Relaxed point defects in Ti8CN2 (C2/m)

Each is one defect in a periodic cell, named by the atoms that it adds and removes. Nearby atoms may have rearranged, and its site needn't be the most stable one. Unless it was free, the lattice is the bulk crystal's, which may come from another functional.

One N vacancy (C6N11Ti48), relaxed in r2SCAN:
65
Lattice="9.4513 0 0.0107 -4.6072 -3.5154 -9.0365 0.1185 7.0308 -9.0312" pbc="T T T"
Ti -0.82 3.516 -17.059
N 1.246 3.516 -16.928
Ti 3.268 3.517 -16.883
Ti -2.815 3.515 -14.722
Ti 1.247 3.515 -14.678
Ti -0.817 1.473 -14.628
Ti 3.92 2.055 -14.639
C 0.165 0.015 -13.555
C 4.936 3.516 -13.557
Ti 1.149 1.484 -12.461
Ti 5.925 4.98 -12.452
Ti 1.146 5.543 -12.468
N -3.522 0.002 -12.417
Ti -1.516 -0.013 -12.365
Ti 3.867 -0.001 -12.424
Ti 5.918 2.052 -12.447
N 1.198 3.514 -12.413
Ti 3.222 3.515 -12.376
Ti -0.88 3.515 -12.299
Ti 1.803 -0.002 -10.215
N 3.815 0.001 -10.162
Ti 6.525 3.52 -10.182
Ti 3.855 -2.043 -10.117
Ti -0.869 -1.465 -10.139
Ti 5.882 -0.002 -10.15
Ti -0.875 1.467 -10.11
Ti 3.851 2.046 -10.12
N -0.909 3.519 -10.116
Ti 1.168 3.517 -10.15
Ti 3.858 4.978 -10.138
Ti -0.87 5.567 -10.112
C -4.603 -3.512 -9.033
C 0.119 -0.004 -9.03
C 4.835 3.517 -9.02
Ti 5.85 -2.052 -7.926
Ti 1.094 -1.481 -7.933
Ti 3.807 0 -7.9
N 5.871 -0.006 -7.894
Ti 1.116 1.471 -7.941
Ti 5.831 2.041 -7.932
Ti -0.913 3.516 -7.899
N 1.148 3.522 -7.892
Ti 5.811 4.999 -7.922
Ti 1.127 5.572 -7.93
Ti -1.568 -0.009 -7.844
Ti 3.156 3.524 -7.836
Ti 1.745 0.005 -5.698
Ti 6.471 3.512 -5.691
Ti 3.802 -2.054 -5.609
Ti -0.937 -1.472 -5.6
N 3.757 -0.004 -5.646
Ti 5.828 0.016 -5.64
Ti -0.937 1.468 -5.612
Ti 3.791 2.048 -5.607
Ti 1.102 3.501 -5.641
N 8.483 3.52 -5.639
C 0.046 -0.014 -4.527
Ti 3.756 0.002 -3.398
N 5.816 0.001 -3.385
Ti 1.036 1.466 -3.434
Ti 5.771 2.054 -3.428
Ti 7.82 0.016 -3.322
Ti 1.676 -0.001 -1.205
N 3.694 -0.003 -1.179
Ti 5.77 0.002 -1.126
